Relaxed structures from a DFT study of the fcc Cu(111) / δ-Ni2Si(010) junction

They can include metastable forms and reference structures, such as a clean host or a free molecule. Learned potentials proposed many of the starting structures, and made any amorphous part.

The stack (Cu100Ni84Si42), relaxed in r2SCAN under constraints:
226
Lattice="8.6642 0 0 -0.0281 12.3708 0 0 0 35" pbc="T T F"
Cu 1.509 0.014 6.5
Cu 5.841 0.014 6.5
Cu 3.672 1.251 6.5
Cu 8.004 1.251 6.5
Cu 1.504 2.488 6.5
Cu 5.836 2.488 6.5
Cu 3.667 3.725 6.5
Cu 7.999 3.725 6.5
Cu 1.498 4.962 6.5
Cu 5.83 4.962 6.5
Cu 3.661 6.2 6.5
Cu 7.993 6.2 6.5
Cu 1.492 7.437 6.5
Cu 5.824 7.437 6.5
Cu 3.656 8.674 6.5
Cu 7.988 8.674 6.5
Cu 1.487 9.911 6.5
Cu 5.819 9.911 6.5
Cu 3.65 11.148 6.5
Cu 7.982 11.148 6.5
Cu 2.94 0.011 8.588
Cu 7.272 0.011 8.588
Cu 0.771 1.248 8.588
Cu 5.103 1.248 8.588
Cu 2.935 2.485 8.588
Cu 7.267 2.485 8.588
Cu 0.766 3.723 8.588
Cu 5.098 3.723 8.588
Cu 2.929 4.96 8.588
Cu 7.261 4.96 8.588
Cu 0.76 6.197 8.588
Cu 5.092 6.197 8.588
Cu 2.923 7.434 8.588
Cu 7.255 7.434 8.588
Cu 0.754 8.671 8.588
Cu 5.087 8.671 8.588
Cu 2.918 9.908 8.588
Cu 7.25 9.908 8.588
Cu 0.749 11.145 8.588
Cu 5.081 11.145 8.588
Cu 4.36 4.967 10.629
Cu 6.526 6.208 10.64
Cu 0.047 0.008 10.679
Cu 4.375 0.008 10.69
Cu 2.211 1.247 10.678
Cu 6.536 1.235 10.677
Cu 0.038 2.476 10.67
Cu 4.37 2.481 10.66
Cu 2.191 3.728 10.656
Cu 6.534 3.711 10.652
Cu 0.022 4.956 10.66
Cu 2.182 6.201 10.655
Cu 0.026 7.439 10.663
Cu 4.35 7.449 10.658
Cu 2.182 8.68 10.681
Cu 6.523 8.68 10.656
Cu 0.024 9.914 10.685
Cu 4.347 9.912 10.676
Cu 2.183 11.144 10.69
Cu 6.518 11.15 10.691
Cu 1.483 2.503 12.749
Cu 5.811 2.46 12.748
Cu 3.625 3.737 12.692
Cu 7.972 3.705 12.748
Cu 1.434 4.972 12.749
Cu 5.808 4.96 12.668
Cu 3.615 6.2 12.696
Cu 7.949 6.198 12.731
Cu 5.774 7.442 12.722
Cu 7.951 8.662 12.748
Cu 1.484 0.011 12.782
Cu 5.798 0.004 12.819
Cu 7.968 1.236 12.767
Cu 3.659 1.257 12.78
Cu 1.449 7.435 12.763
Cu 3.6 8.685 12.783
Cu 1.441 9.913 12.823
Cu 5.775 9.896 12.752
Cu 3.604 11.135 12.796
Cu 7.955 11.148 12.791
Cu 5.048 3.74 14.69
Cu 5.043 6.12 14.737
Cu 0.755 1.323 14.787
Cu 2.94 2.536 14.844
Cu 7.236 4.93 14.778
Cu 2.828 4.978 14.771
Cu 2.918 7.39 14.817
Cu 7.133 7.399 14.82
Cu 7.223 9.868 14.803
Cu 7.237 0.003 14.892
Cu 2.97 0.059 14.865
Cu 7.226 2.516 14.867
Cu 0.736 3.76 14.902
Cu 0.677 6.232 14.881
Cu 0.705 8.627 14.877
Cu 5.003 8.632 14.865
Cu 5.045 11.071 14.861
Cu 5.14 1.262 15.028
Cu 2.822 9.902 14.998
Cu 0.703 11.199 14.977
Si 6.68 5.884 16.831
Si 0.515 0.466 16.917
Si 3.626 1.468 16.907
Ni 1.556 2.52 16.913
Ni 5.249 3.102 16.943
Ni 7.88 3.802 16.949
Si 3.81 4.897 16.855
Ni 4.651 7.061 16.906
Ni 8.344 7.483 16.939
Si 6.429 8.902 16.854
Si 0.862 9.802 16.922
Ni 7.001 1.291 17
Ni 1.489 5.29 16.978
Ni 2.199 7.919 17.013
Ni 4.18 9.617 17.014
Ni 7.508 11.006 16.979
Ni 2.404 11.505 17.013
Ni 5.059 12.021 17.035
Ni 3.308 3.408 18.65
Ni 5.441 5.031 18.639
Si 6.7 2.979 18.699
Si 0.952 3.898 18.663
Ni 8.008 5.543 18.714
Ni 3.057 6.058 18.731
Si 1.003 7.08 18.725
Ni 6.325 7.498 18.735
Si 3.935 8.161 18.741
Ni 2.435 0.92 18.802
Ni 5.032 1.395 18.796
Ni 0.014 1.809 18.77
Ni 8.252 9.183 18.768
Ni 2.189 9.654 18.806
Ni 5.858 10.119 18.767
Si 3.824 11.26 18.764
Ni 0.477 11.58 18.831
Si 6.761 12.235 18.757
Ni 1.69 2.775 20.533
Ni 5.358 3.283 20.531
Ni 7.944 3.736 20.532
Si 3.652 4.797 20.513
Ni 1.315 5.373 20.504
Si 6.617 5.756 20.525
Ni 4.63 6.912 20.549
Ni 8.27 7.375 20.545
Si 0.742 0.667 20.594
Ni 7.04 1.285 20.592
Si 3.7 1.679 20.572
Ni 2.197 7.842 20.576
Si 6.523 8.893 20.568
Ni 4.173 9.537 20.585
Si 0.809 9.861 20.587
Ni 7.455 11.01 20.583
Ni 2.442 11.502 20.586
Ni 5.037 11.989 20.588
Ni 2.485 0.918 22.385
Ni 5.085 1.403 22.384
Ni 0.062 1.896 22.391
Si 6.715 3.03 22.371
Ni 3.371 3.382 22.359
Si 1.039 3.991 22.366
Ni 5.376 5.04 22.364
Ni 7.965 5.499 22.368
Ni 2.951 5.989 22.363
Si 0.94 7.11 22.377
Ni 6.267 7.485 22.385
Si 3.917 8.092 22.382
Ni 8.252 9.141 22.389
Ni 2.19 9.625 22.39
Ni 5.828 10.12 22.388
Si 3.813 11.255 22.392
Ni 0.464 11.608 22.392
Si 6.772 12.226 22.392
Si 0.749 0.667 24.202
Ni 7.062 1.28 24.202
Si 3.727 1.633 24.202
Ni 1.719 2.772 24.202
Ni 5.358 3.265 24.202
Ni 7.96 3.728 24.202
Si 3.627 4.791 24.202
Ni 1.276 5.404 24.202
Si 6.606 5.757 24.202
Ni 4.597 6.895 24.202
Ni 8.237 7.389 24.202
Ni 2.174 7.852 24.202
Si 6.506 8.914 24.202
Ni 4.155 9.527 24.202
Si 0.82 9.88 24.202
Ni 7.476 11.019 24.202
Ni 2.451 11.512 24.202
Ni 5.053 11.975 24.202
Ni 2.488 0.921 26.024
Ni 5.09 1.384 26.024
Ni 0.065 1.878 26.024
Si 6.721 3.016 26.024
Ni 3.386 3.369 26.024
Si 1.035 3.982 26.024
Ni 5.367 5.045 26.024
Ni 7.968 5.508 26.024
Ni 2.944 6.001 26.024
Si 0.935 7.14 26.024
Ni 6.265 7.493 26.024
Si 3.914 8.106 26.024
Ni 8.246 9.168 26.024
Ni 2.183 9.631 26.024
Ni 5.822 10.125 26.024
Si 3.814 11.263 26.024
Ni 0.479 11.616 26.024
Si 6.792 12.229 26.024
Si 0.749 0.667 27.845
Ni 7.062 1.28 27.845
Si 3.727 1.633 27.845
Ni 1.719 2.772 27.845
Ni 5.358 3.265 27.845
Ni 7.96 3.728 27.845
Si 3.627 4.791 27.845
Ni 1.276 5.404 27.845
Si 6.606 5.757 27.845
Ni 4.597 6.895 27.845
Ni 8.237 7.389 27.845
Ni 2.174 7.852 27.845
Si 6.506 8.914 27.845
Ni 4.155 9.527 27.845
Si 0.82 9.88 27.845
Ni 7.476 11.019 27.845
Ni 2.451 11.512 27.845
Ni 5.053 11.975 27.845

The stack (Cu99Ni84Si42), relaxed in r2SCAN under constraints:
225
Lattice="8.6642 0 0 -0.0281 12.3708 0 0 0 35" pbc="T T F"
Cu 1.509 0.014 6.5
Cu 5.841 0.014 6.5
Cu 3.672 1.251 6.5
Cu 8.004 1.251 6.5
Cu 1.504 2.488 6.5
Cu 5.836 2.488 6.5
Cu 3.667 3.725 6.5
Cu 7.999 3.725 6.5
Cu 1.498 4.962 6.5
Cu 5.83 4.962 6.5
Cu 3.661 6.2 6.5
Cu 7.993 6.2 6.5
Cu 1.492 7.437 6.5
Cu 5.824 7.437 6.5
Cu 3.656 8.674 6.5
Cu 7.988 8.674 6.5
Cu 1.487 9.911 6.5
Cu 5.819 9.911 6.5
Cu 3.65 11.148 6.5
Cu 7.982 11.148 6.5
Cu 2.94 0.011 8.588
Cu 7.272 0.011 8.588
Cu 0.771 1.248 8.588
Cu 5.103 1.248 8.588
Cu 2.935 2.485 8.588
Cu 7.267 2.485 8.588
Cu 0.766 3.723 8.588
Cu 5.098 3.723 8.588
Cu 2.929 4.96 8.588
Cu 7.261 4.96 8.588
Cu 0.76 6.197 8.588
Cu 5.092 6.197 8.588
Cu 2.923 7.434 8.588
Cu 7.255 7.434 8.588
Cu 0.754 8.671 8.588
Cu 5.087 8.671 8.588
Cu 2.918 9.908 8.588
Cu 7.25 9.908 8.588
Cu 0.749 11.145 8.588
Cu 5.081 11.145 8.588
Cu 0.028 4.957 10.648
Cu 4.365 4.97 10.64
Cu 2.187 6.207 10.648
Cu 6.524 6.207 10.641
Cu 0.046 0.009 10.675
Cu 4.376 0.009 10.686
Cu 2.216 1.246 10.669
Cu 6.536 1.245 10.687
Cu 0.049 2.478 10.662
Cu 4.378 2.49 10.678
Cu 2.206 3.731 10.656
Cu 6.536 3.71 10.66
Cu 0.023 7.436 10.664
Cu 4.348 7.451 10.66
Cu 2.179 8.681 10.675
Cu 6.517 8.673 10.664
Cu 0.017 9.912 10.682
Cu 4.346 9.914 10.673
Cu 2.183 11.143 10.685
Cu 6.514 11.152 10.689
Cu 1.518 2.516 12.733
Cu 7.982 3.703 12.724
Cu 3.67 3.76 12.741
Cu 5.807 4.946 12.684
Cu 1.439 4.976 12.72
Cu 3.618 6.199 12.706
Cu 7.937 6.187 12.727
Cu 5.75 7.414 12.743
Cu 7.937 8.646 12.75
Cu 5.77 9.89 12.749
Cu 1.495 0.013 12.765
Cu 5.802 0.016 12.814
Cu 7.981 1.245 12.757
Cu 3.672 1.271 12.767
Cu 5.805 2.496 12.815
Cu 1.446 7.432 12.756
Cu 3.588 8.686 12.771
Cu 1.431 9.913 12.805
Cu 3.61 11.141 12.797
Cu 7.951 11.149 12.78
Cu 0.827 1.336 14.753
Cu 7.258 2.512 14.837
Cu 3.042 2.604 14.817
Cu 7.189 4.871 14.752
Cu 2.771 4.979 14.752
Cu 4.999 5.895 14.797
Cu 2.926 7.37 14.816
Cu 7.063 7.357 14.819
Cu 4.987 8.626 14.84
Cu 7.238 9.858 14.789
Cu 7.256 0.03 14.873
Cu 3.022 0.093 14.861
Cu 0.737 3.758 14.852
Cu 0.623 6.234 14.851
Cu 0.706 8.621 14.858
Cu 5.075 11.076 14.866
Cu 0.711 11.223 14.94
Cu 5.171 1.314 14.981
Cu 2.816 9.917 14.965
Ni 5.332 3.354 16.683
Si 3.749 5.027 16.826
Si 6.662 5.861 16.787
Si 6.409 8.956 16.829
Si 0.469 0.541 16.875
Si 3.71 1.637 16.86
Ni 1.593 2.569 16.867
Ni 7.948 3.824 16.894
Ni 4.665 7.147 16.866
Ni 8.309 7.516 16.907
Si 0.827 9.841 16.882
Ni 7.475 11.061 16.944
Ni 6.951 1.377 16.962
Ni 1.448 5.379 16.955
Ni 2.188 7.975 16.985
Ni 4.161 9.69 16.972
Ni 2.347 11.554 16.971
Ni 5.009 12.107 17.009
Si 6.675 3.112 18.604
Ni 3.336 3.493 18.569
Si 0.967 3.957 18.617
Ni 5.4 5.123 18.607
Ni 2.458 0.994 18.733
Ni 5.054 1.527 18.728
Ni -0.004 1.888 18.715
Ni 7.981 5.58 18.674
Ni 3.032 6.146 18.705
Si 0.967 7.146 18.691
Ni 6.318 7.553 18.705
Si 3.931 8.239 18.701
Ni 8.23 9.243 18.733
Ni 5.833 10.184 18.731
Si 3.787 11.306 18.715
Si 6.731 12.304 18.711
Ni 2.158 9.708 18.767
Ni 0.456 11.654 18.789
Si 0.74 0.751 20.535
Ni 7.028 1.355 20.539
Si 3.708 1.761 20.512
Ni 1.699 2.85 20.479
Ni 5.367 3.37 20.479
Ni 7.946 3.788 20.482
Si 3.636 4.86 20.469
Ni 1.297 5.44 20.463
Si 6.596 5.809 20.485
Ni 4.613 6.984 20.511
Ni 8.245 7.432 20.509
Ni 2.175 7.911 20.539
Si 6.503 8.958 20.526
Ni 4.151 9.614 20.546
Si 0.789 9.94 20.546
Ni 7.431 11.078 20.536
Ni 2.422 11.577 20.536
Ni 5.012 12.077 20.523
Ni 2.477 0.995 22.329
Ni 5.075 1.477 22.334
Ni 0.051 1.964 22.339
Si 6.708 3.102 22.324
Ni 3.363 3.452 22.314
Si 1.029 4.056 22.318
Ni 5.359 5.111 22.324
Ni 7.951 5.56 22.321
Ni 2.937 6.058 22.316
Si 0.924 7.175 22.334
Ni 6.254 7.551 22.342
Si 3.899 8.164 22.339
Ni 8.235 9.213 22.343
Ni 2.176 9.702 22.343
Ni 5.813 10.193 22.342
Si 3.801 11.334 22.341
Ni 0.448 11.686 22.339
Si 6.757 12.301 22.341
Si 0.736 0.739 24.154
Ni 7.049 1.352 24.154
Si 3.715 1.705 24.154
Ni 1.706 2.843 24.154
Ni 5.346 3.337 24.154
Ni 7.947 3.8 24.154
Si 3.615 4.862 24.154
Ni 1.264 5.476 24.154
Si 6.594 5.828 24.154
Ni 4.585 6.967 24.154
Ni 8.225 7.461 24.154
Ni 2.162 7.923 24.154
Si 6.494 8.986 24.154
Ni 4.143 9.599 24.154
Si 0.808 9.952 24.154
Ni 7.464 11.091 24.154
Ni 2.439 11.584 24.154
Ni 5.041 12.047 24.154
Ni 2.476 0.993 25.976
Ni 5.077 1.456 25.976
Ni 0.053 1.949 25.976
Si 6.708 3.088 25.976
Ni 3.374 3.441 25.976
Si 1.023 4.054 25.976
Ni 5.355 5.116 25.976
Ni 7.956 5.579 25.976
Ni 2.931 6.073 25.976
Si 0.923 7.212 25.976
Ni 6.253 7.564 25.976
Si 3.901 8.177 25.976
Ni 8.233 9.24 25.976
Ni 2.171 9.703 25.976
Ni 5.81 10.196 25.976
Si 3.802 11.335 25.976
Ni 0.467 11.688 25.976
Si 6.78 12.301 25.976
Si 0.736 0.739 27.797
Ni 7.049 1.352 27.797
Si 3.715 1.705 27.797
Ni 1.706 2.843 27.797
Ni 5.346 3.337 27.797
Ni 7.947 3.8 27.797
Si 3.615 4.862 27.797
Ni 1.264 5.476 27.797
Si 6.594 5.828 27.797
Ni 4.585 6.967 27.797
Ni 8.225 7.461 27.797
Ni 2.162 7.923 27.797
Si 6.494 8.986 27.797
Ni 4.143 9.599 27.797
Si 0.808 9.952 27.797
Ni 7.464 11.091 27.797
Ni 2.439 11.584 27.797
Ni 5.041 12.047 27.797

The stack (Cu99Ni84Si42), relaxed in r2SCAN under constraints:
225
Lattice="8.6642 0 0 -0.0281 12.3708 0 0 0 35" pbc="T T F"
Cu 1.509 0.014 6.5
Cu 5.841 0.014 6.5
Cu 3.672 1.251 6.5
Cu 8.004 1.251 6.5
Cu 1.504 2.488 6.5
Cu 5.836 2.488 6.5
Cu 3.667 3.725 6.5
Cu 7.999 3.725 6.5
Cu 1.498 4.962 6.5
Cu 5.83 4.962 6.5
Cu 3.661 6.2 6.5
Cu 7.993 6.2 6.5
Cu 1.492 7.437 6.5
Cu 5.824 7.437 6.5
Cu 3.656 8.674 6.5
Cu 7.988 8.674 6.5
Cu 1.487 9.911 6.5
Cu 5.819 9.911 6.5
Cu 3.65 11.148 6.5
Cu 7.982 11.148 6.5
Cu 2.94 0.011 8.588
Cu 7.272 0.011 8.588
Cu 0.771 1.248 8.588
Cu 5.103 1.248 8.588
Cu 2.935 2.485 8.588
Cu 7.267 2.485 8.588
Cu 0.766 3.723 8.588
Cu 5.098 3.723 8.588
Cu 2.929 4.96 8.588
Cu 7.261 4.96 8.588
Cu 0.76 6.197 8.588
Cu 5.092 6.197 8.588
Cu 2.923 7.434 8.588
Cu 7.255 7.434 8.588
Cu 0.754 8.671 8.588
Cu 5.087 8.671 8.588
Cu 2.918 9.908 8.588
Cu 7.25 9.908 8.588
Cu 0.749 11.145 8.588
Cu 5.081 11.145 8.588
Cu 2.21 3.726 10.643
Cu 0.034 4.969 10.649
Cu 4.362 4.967 10.65
Cu 6.522 6.202 10.647
Cu 0.049 0.016 10.658
Cu 4.37 0.003 10.682
Cu 2.214 1.249 10.663
Cu 6.538 1.244 10.668
Cu 0.039 2.497 10.658
Cu 4.383 2.477 10.666
Cu 6.534 3.724 10.663
Cu 2.194 6.216 10.661
Cu 0.023 7.449 10.677
Cu 4.355 7.441 10.67
Cu 2.181 8.674 10.685
Cu 6.518 8.678 10.671
Cu 0.018 9.911 10.673
Cu 4.345 9.911 10.687
Cu 2.185 11.143 10.695
Cu 6.512 11.146 10.671
Cu 7.994 1.282 12.723
Cu 1.471 2.512 12.721
Cu 3.657 3.71 12.712
Cu 7.999 3.762 12.749
Cu 1.485 4.949 12.694
Cu 5.774 4.961 12.727
Cu 7.946 6.203 12.715
Cu 5.788 7.421 12.744
Cu 7.952 11.164 12.732
Cu 1.499 0.035 12.759
Cu 5.798 0.009 12.766
Cu 3.655 1.243 12.773
Cu 5.847 2.493 12.771
Cu 3.615 6.199 12.755
Cu 1.422 7.426 12.81
Cu 3.594 8.653 12.771
Cu 7.937 8.686 12.786
Cu 1.429 9.895 12.79
Cu 5.771 9.913 12.771
Cu 3.611 11.138 12.829
Cu 7.268 0.101 14.759
Cu 0.777 1.334 14.81
Cu 2.825 2.517 14.757
Cu 7.4 2.617 14.846
Cu 2.898 4.869 14.768
Cu 7.113 5.009 14.76
Cu 0.673 5.903 14.772
Cu 7.252 7.416 14.844
Cu 5.055 8.613 14.793
Cu 7.233 9.984 14.849
Cu 0.759 11.24 14.805
Cu 5.111 1.322 14.86
Cu 5.06 3.697 14.861
Cu 4.982 6.195 14.884
Cu 2.743 7.322 14.906
Cu 2.856 9.833 14.868
Cu 2.965 0.048 14.967
Cu 0.636 8.685 14.994
Cu 5.061 11.146 14.964
Ni 1.114 3.085 16.72
Si 7.986 1.142 16.794
Si 7.74 4.203 16.817
Si 1.988 5.251 16.835
Si 4.847 0.228 16.901
Ni 6.091 2.588 16.912
Ni 4.302 4.758 16.94
Ni 6.512 6.247 16.909
Ni 0.467 6.966 16.892
Ni 4.172 7.509 16.901
Si 2.104 8.585 16.896
Si 5.173 9.579 16.898
Ni 6.837 11.411 16.932
Ni 1.567 0.459 16.966
Ni 3.565 2.159 16.96
Ni 7.357 8.751 16.959
Ni 0.622 10.396 17.001
Ni 3.265 10.911 16.984
Si 1.794 1.962 18.632
Ni 0.321 5.035 18.605
Si 4.784 6.155 18.648
Ni 2.421 6.679 18.637
Ni 6.145 0.888 18.724
Ni 8.117 2.565 18.653
Si 4.746 2.987 18.685
Ni 2.7 4.036 18.678
Ni 6.41 4.524 18.691
Si 7.689 7.072 18.663
Ni 5.71 8.252 18.749
Si 7.587 10.193 18.714
Si 1.864 11.185 18.725
Ni 8.499 12.309 18.708
Ni 3.521 0.428 18.762
Ni 0.679 8.665 18.762
Ni 3.291 9.149 18.779
Ni 5.212 10.865 18.794
Si 4.918 0.217 20.54
Ni 1.551 0.555 20.512
Si 7.874 1.178 20.509
Ni 3.535 2.239 20.525
Ni 6.137 2.697 20.503
Ni 1.113 3.16 20.488
Si 7.796 4.314 20.488
Ni 4.427 4.693 20.478
Si 2.085 5.272 20.479
Ni 6.45 6.332 20.502
Ni 0.369 6.782 20.496
Ni 4.041 7.299 20.506
Si 2.022 8.39 20.538
Ni 0.659 10.456 20.547
Ni 3.253 10.952 20.546
Ni 6.906 11.432 20.538
Ni 7.351 8.784 20.557
Si 4.982 9.411 20.561
Ni 3.54 0.456 22.343
Ni 6.145 0.931 22.344
Si 1.807 1.978 22.333
Ni 8.132 2.587 22.333
Si 4.791 2.955 22.334
Ni 2.78 4.078 22.323
Ni 6.432 4.568 22.327
Ni 0.36 5.03 22.328
Si 4.698 6.083 22.331
Ni 2.359 6.692 22.321
Si 7.678 7.044 22.334
Ni 0.641 8.672 22.345
Ni 3.241 9.163 22.344
Si 7.593 10.223 22.35
Si 1.886 11.202 22.348
Ni 8.54 12.332 22.338
Ni 5.667 8.181 22.353
Ni 5.235 10.842 22.353
Si 4.909 0.195 24.16
Ni 1.574 0.547 24.16
Si 7.887 1.16 24.16
Ni 3.555 2.223 24.16
Ni 6.156 2.686 24.16
Ni 1.132 3.179 24.16
Si 7.787 4.318 24.16
Ni 4.453 4.671 24.16
Si 2.102 5.284 24.16
Ni 6.433 6.347 24.16
Ni 0.371 6.809 24.16
Ni 4.01 7.303 24.16
Si 2.002 8.442 24.16
Ni 7.331 8.794 24.16
Si 4.98 9.408 24.16
Ni 0.648 10.47 24.16
Ni 3.25 10.933 24.16
Ni 6.889 11.427 24.16
Ni 3.546 0.444 25.981
Ni 6.148 0.906 25.981
Si 1.815 1.969 25.981
Ni 8.128 2.582 25.981
Si 4.794 2.935 25.981
Ni 2.785 4.074 25.981
Ni 6.425 4.567 25.981
Ni 0.362 5.03 25.981
Si 4.694 6.093 25.981
Ni 2.343 6.706 25.981
Si 7.672 7.058 25.981
Ni 5.664 8.197 25.981
Ni 0.639 8.691 25.981
Ni 3.241 9.154 25.981
Si 7.573 10.216 25.981
Ni 5.222 10.829 25.981
Si 1.887 11.182 25.981
Ni 8.543 12.321 25.981
Si 4.909 0.195 27.803
Ni 1.574 0.547 27.803
Si 7.887 1.16 27.803
Ni 3.555 2.223 27.803
Ni 6.156 2.686 27.803
Ni 1.132 3.179 27.803
Si 7.787 4.318 27.803
Ni 4.453 4.671 27.803
Si 2.102 5.284 27.803
Ni 6.433 6.347 27.803
Ni 0.371 6.809 27.803
Ni 4.01 7.303 27.803
Si 2.002 8.442 27.803
Ni 7.331 8.794 27.803
Si 4.98 9.408 27.803
Ni 0.648 10.47 27.803
Ni 3.25 10.933 27.803
Ni 6.889 11.427 27.803

The stack (Cu98Ni84Si42), relaxed in r2SCAN under constraints:
224
Lattice="8.6642 0 0 -0.0281 12.3708 0 0 0 35" pbc="T T F"
Cu 1.509 0.014 6.5
Cu 5.841 0.014 6.5
Cu 3.672 1.251 6.5
Cu 8.004 1.251 6.5
Cu 1.504 2.488 6.5
Cu 5.836 2.488 6.5
Cu 3.667 3.725 6.5
Cu 7.999 3.725 6.5
Cu 1.498 4.962 6.5
Cu 5.83 4.962 6.5
Cu 3.661 6.2 6.5
Cu 7.993 6.2 6.5
Cu 1.492 7.437 6.5
Cu 5.824 7.437 6.5
Cu 3.656 8.674 6.5
Cu 7.988 8.674 6.5
Cu 1.487 9.911 6.5
Cu 5.819 9.911 6.5
Cu 3.65 11.148 6.5
Cu 7.982 11.148 6.5
Cu 2.94 0.011 8.588
Cu 7.272 0.011 8.588
Cu 0.771 1.248 8.588
Cu 5.103 1.248 8.588
Cu 2.935 2.485 8.588
Cu 7.267 2.485 8.588
Cu 0.766 3.723 8.588
Cu 5.098 3.723 8.588
Cu 2.929 4.96 8.588
Cu 7.261 4.96 8.588
Cu 0.76 6.197 8.588
Cu 5.092 6.197 8.588
Cu 2.923 7.434 8.588
Cu 7.255 7.434 8.588
Cu 0.754 8.671 8.588
Cu 5.087 8.671 8.588
Cu 2.918 9.908 8.588
Cu 7.25 9.908 8.588
Cu 0.749 11.145 8.588
Cu 5.081 11.145 8.588
Cu 0.041 0.022 10.637
Cu 4.377 0.023 10.641
Cu 6.544 1.234 10.647
Cu 4.361 2.49 10.65
Cu 4.366 9.899 10.64
Cu 6.505 11.142 10.64
Cu 2.193 11.152 10.633
Cu 2.19 1.272 10.665
Cu 0.023 2.493 10.691
Cu 2.185 3.727 10.693
Cu 6.527 3.723 10.682
Cu 0.03 4.958 10.671
Cu 4.355 4.965 10.724
Cu 2.206 6.207 10.692
Cu 6.513 6.184 10.679
Cu 0.03 7.43 10.671
Cu 4.357 7.427 10.697
Cu 2.187 8.678 10.654
Cu 6.537 8.66 10.664
Cu 0.018 9.909 10.651
Cu 3.592 1.21 12.722
Cu 5.796 2.381 12.684
Cu 7.943 6.189 12.724
Cu 3.596 8.716 12.732
Cu 5.819 9.878 12.737
Cu 1.445 9.973 12.715
Cu 3.662 11.131 12.677
Cu 7.916 11.178 12.671
Cu 1.457 12.363 12.685
Cu 7.962 1.21 12.779
Cu 1.394 2.483 12.841
Cu 3.619 3.658 12.766
Cu 7.956 3.72 12.805
Cu 5.791 4.895 12.843
Cu 1.493 5.016 12.764
Cu 1.47 7.473 12.773
Cu 5.816 7.463 12.766
Cu 8.005 8.698 12.79
Cu 5.749 12.332 12.758
Cu 3.676 6.224 12.916
Cu 2.776 2.283 14.807
Cu 5.685 3.256 14.843
Cu 5.537 6.297 14.846
Cu 8.552 7.276 14.803
Cu 8.543 10.364 14.794
Cu 2.575 11.282 14.774
Cu 0.951 0.609 14.922
Cu 4.748 0.941 14.867
Cu 7.966 2.397 14.942
Cu 1.138 4.097 14.946
Cu 7.52 5.03 14.915
Cu 2.195 6.442 14.946
Cu 6.646 8.733 14.881
Cu 1.792 8.955 14.861
Cu 5.008 10.683 14.887
Cu 7.024 12.352 14.877
Cu 3.792 4.634 14.952
Cu 4.115 8.214 14.998
Ni 2.981 0.419 16.753
Si 8.298 0.639 16.813
Ni 6.308 1.807 16.783
Ni 1.23 2.356 16.806
Ni 3.951 2.823 16.843
Si 8.106 3.852 16.833
Si 2.485 4.707 16.835
Ni 0.507 5.925 16.797
Ni 4.052 6.427 16.828
Ni 6.799 6.975 16.822
Si 2.324 7.947 16.844
Ni 0.066 8.679 16.818
Si 5.411 8.934 16.823
Ni 3.374 10.032 16.767
Ni 6.996 10.61 16.755
Ni 1.005 11.103 16.823
Si 5.225 12.102 16.786
Ni 5.843 4.571 16.865
Si 2.725 11.336 18.534
Ni 7.04 0.003 18.625
Ni 1.015 0.487 18.628
Ni 4.639 0.963 18.614
Si 2.638 2.106 18.568
Ni 7.957 2.433 18.637
Si 5.618 3.061 18.575
Ni 3.883 4.594 18.649
Ni 7.524 5.119 18.646
Si 5.505 6.244 18.573
Si 8.5 7.204 18.567
Ni 4.139 8.249 18.624
Ni 6.774 8.736 18.634
Ni 1.739 9.243 18.634
Si 8.386 10.364 18.56
Ni 5.057 10.685 18.605
Ni 1.242 4.124 18.655
Ni 2.168 6.55 18.656
Ni 2.972 0.359 20.414
Si 8.293 0.717 20.43
Ni 6.278 1.853 20.424
Ni 1.273 2.338 20.425
Ni 3.863 2.807 20.427
Si 8.203 3.872 20.439
Ni 5.853 4.481 20.428
Si 2.507 4.847 20.443
Ni 0.49 5.986 20.43
Ni 4.151 6.469 20.424
Ni 6.737 6.945 20.426
Si 2.429 8.011 20.433
Ni 0.071 8.609 20.425
Si 5.387 8.98 20.429
Ni 3.38 10.126 20.408
Ni 7.036 10.596 20.418
Ni 0.958 11.064 20.416
Si 5.292 12.113 20.425
Ni 0.997 0.465 22.245
Ni 4.635 0.958 22.244
Si 2.628 2.089 22.246
Ni 7.946 2.449 22.248
Si 5.6 3.06 22.246
Ni 1.275 4.115 22.25
Ni 3.879 4.591 22.248
Ni 7.515 5.089 22.25
Si 5.506 6.219 22.246
Ni 2.162 6.578 22.245
Si 8.478 7.191 22.247
Ni 4.157 8.244 22.244
Ni 6.757 8.72 22.245
Ni 1.733 9.217 22.247
Si 8.388 10.346 22.243
Ni 5.042 10.698 22.245
Si 2.7 11.315 22.242
Ni 7.032 12.365 22.247
Ni 2.969 0.364 24.068
Si 8.299 0.717 24.068
Ni 6.29 1.855 24.068
Ni 1.266 2.349 24.068
Ni 3.867 2.812 24.068
Si 8.199 3.874 24.068
Ni 5.848 4.488 24.068
Si 2.513 4.84 24.068
Ni 0.505 5.979 24.068
Ni 4.144 6.473 24.068
Ni 6.746 6.935 24.068
Si 2.414 7.998 24.068
Ni 0.062 8.611 24.068
Si 5.392 8.964 24.068
Ni 3.384 10.103 24.068
Ni 7.023 10.596 24.068
Ni 0.96 11.059 24.068
Si 5.292 12.122 24.068
Ni 7.06 0.005 25.889
Ni 0.997 0.468 25.889
Ni 4.637 0.961 25.889
Si 2.628 2.1 25.889
Ni 7.958 2.453 25.889
Si 5.607 3.066 25.889
Ni 1.274 4.128 25.889
Ni 3.876 4.591 25.889
Ni 7.515 5.085 25.889
Si 5.507 6.224 25.889
Ni 2.172 6.576 25.889
Si 8.485 7.189 25.889
Ni 4.153 8.252 25.889
Ni 6.755 8.715 25.889
Ni 1.73 9.208 25.889
Si 8.386 10.347 25.889
Ni 5.051 10.7 25.889
Si 2.7 11.313 25.889
Ni 2.969 0.364 27.711
Si 8.299 0.717 27.711
Ni 6.29 1.855 27.711
Ni 1.266 2.349 27.711
Ni 3.867 2.812 27.711
Si 8.199 3.874 27.711
Ni 5.848 4.488 27.711
Si 2.513 4.84 27.711
Ni 0.505 5.979 27.711
Ni 4.144 6.473 27.711
Ni 6.746 6.935 27.711
Si 2.414 7.998 27.711
Ni 0.062 8.611 27.711
Si 5.392 8.964 27.711
Ni 3.384 10.103 27.711
Ni 7.023 10.596 27.711
Ni 0.96 11.059 27.711
Si 5.292 12.122 27.711
